Relaxed structures: Fm-3m Cu(111) on Im-3m Cr(100)

5 cells of Cu(111) on 3 of Cr(100), with [1-21] along [011]; the film is strained by −0.8% and −4.5% in the plane and +1.7% along its normal. The learned potential PET-MAD placed the film on the substrate, for up to three pairs of terminations. DFT then relaxed up to 6 Å on each side of the interface, with the rest of the substrate held and the rest of the film rigid, and the same atoms of each slab alone.

The interface (Cr24Cu30), relaxed in r2SCAN+rVV10:
54
Lattice="2.9508 2.9508 0 -5.9016 2.9508 0 0 0 36" pbc="T T F"
Cr -1.475 1.475 6.579
Cr 1.475 1.475 6.579
Cr -1.475 4.426 6.579
Cr 0 0 8.054
Cr -2.951 2.951 8.054
Cr 0 2.951 8.054
Cr -1.475 1.475 9.53
Cr 1.475 1.475 9.53
Cr -1.475 4.426 9.53
Cr 0 0 11.005
Cr -2.951 2.951 11.005
Cr 0 2.951 11.005
Cr -1.476 1.475 12.481
Cr 1.474 1.475 12.477
Cr -1.476 4.426 12.482
Cr -2.953 2.95 13.95
Cr -0.002 2.95 13.95
Cr 2.949 2.95 13.954
Cr -1.478 1.473 15.448
Cr 1.472 1.475 15.435
Cr -1.479 4.426 15.449
Cr -2.947 2.944 16.863
Cr -0.012 2.955 16.863
Cr 2.948 2.95 16.918
Cu -1.751 1.719 18.824
Cu -1.245 4.162 18.818
Cu 0.597 2.33 19.173
Cu -3.586 3.559 19.169
Cu 2.932 2.945 19.333
Cu -3.162 2.145 21.111
Cu -0.825 2.761 21.109
Cu 0.988 1.007 21.294
Cu 1.545 3.372 21.251
Cu -2.549 4.515 21.252
Cu -0.38 1.428 23.3
Cu 1.996 2.014 23.323
Cu -4.491 2.589 23.3
Cu -2.142 3.17 23.268
Cu 0.201 3.777 23.268
Cu -1.702 1.837 25.383
Cu 0.659 2.428 25.383
Cu -5.833 3.018 25.383
Cu -3.472 3.608 25.383
Cu -1.111 4.198 25.383
Cu -3.061 2.248 27.443
Cu -0.7 2.838 27.443
Cu 1.66 3.429 27.443
Cu -4.831 4.019 27.443
Cu -2.471 4.609 27.443
Cu -0.283 1.485 29.507
Cu -4.415 2.665 29.507
Cu -2.054 3.255 29.507
Cu 0.307 3.845 29.507
Cu -3.824 5.025 29.507

The strained slab of Fm-3m Cu(111) alone (Cu30), relaxed in r2SCAN+rVV10:
30
Lattice="2.9508 2.9508 0 -5.9016 2.9508 0 0 0 24" pbc="T T F"
Cu -1.855 1.715 6.777
Cu 0.505 2.305 6.777
Cu 2.866 2.895 6.777
Cu -3.626 3.485 6.777
Cu -1.265 4.076 6.777
Cu 0.936 0.972 8.86
Cu -3.195 2.152 8.86
Cu -0.834 2.742 8.86
Cu 1.526 3.332 8.86
Cu -2.605 4.513 8.86
Cu -0.399 1.414 10.942
Cu 1.962 2.004 10.942
Cu -4.53 2.594 10.942
Cu -2.169 3.184 10.942
Cu 0.192 3.775 10.942
Cu 0.036 0.06 13.034
Cu -1.734 1.83 13.034
Cu 0.626 2.421 13.034
Cu -3.505 3.601 13.034
Cu -1.144 4.191 13.034
Cu 1.037 1.061 15.094
Cu -3.094 2.241 15.094
Cu -0.733 2.831 15.094
Cu 1.627 3.421 15.094
Cu -2.504 4.602 15.094
Cu -0.316 1.478 17.158
Cu 2.044 2.068 17.158
Cu -4.447 2.658 17.158
Cu -2.087 3.248 17.158
Cu 0.274 3.838 17.158
